Relaxed structures from a DFT study of a free-standing (001) film of 8 cation layers cut from polar orthorhombic (Pca21) HfO2; polar axis c, with 1 × (F⁻ added on the positive face and O replaced by F on the negative face) per 26 Å² cell

They can include metastable forms, forms that only their symmetry keeps from distorting, and reference structures, such as a clean host or a free molecule. Many lattices were held, and may come from another functional. Learned potentials proposed many of the starting structures, and made any amorphous part.

A film (2 F, 16 Hf and 31 O atoms), relaxed in r2SCAN+rVV10:
49
Lattice="5.0147 0 0 0 5.2247 0 0 0 34" pbc="T T F"
F 2.194 1.145 6.998
O 0.362 3.291 7.721
O 4.386 0.523 8.174
Hf 3.739 2.355 8.311
Hf 1.176 5.061 8.309
O 2.682 3.887 9.276
O 2.18 1.305 9.482
O 4.512 2.09 10.23
O 0.463 4.623 10.261
Hf 3.651 0.197 10.648
Hf 1.355 2.796 10.736
O 2.759 3.972 11.886
O 2.303 1.355 11.956
O 4.621 0.649 12.574
O 0.448 3.246 12.638
Hf 3.694 2.427 13.195
Hf 1.353 5.054 13.189
O 2.743 3.862 14.434
O 2.305 1.245 14.456
O 4.638 1.947 15.073
O 0.406 4.567 15.074
Hf 3.682 0.174 15.703
Hf 1.362 2.791 15.693
O 2.303 1.374 16.968
O 2.731 3.984 16.959
O 4.641 0.671 17.576
O 0.392 3.287 17.567
Hf 3.685 2.439 18.214
Hf 1.354 5.051 18.212
O 2.304 1.24 19.484
O 2.73 3.854 19.471
O 4.649 1.94 20.085
O 0.39 4.551 20.09
Hf 3.671 0.172 20.724
Hf 1.369 2.786 20.729
O 2.308 1.379 22.012
O 2.727 3.99 21.985
O 4.634 0.676 22.599
O 0.39 3.288 22.597
Hf 1.329 5.061 23.228
Hf 3.728 2.419 23.286
O 2.699 3.873 24.432
O 2.281 1.246 24.516
O 0.301 4.515 25.137
O 4.65 1.931 25.233
Hf 3.529 0.103 25.75
Hf 1.476 2.863 25.753
O 2.554 4.086 26.913
F 2.371 1.458 27.002
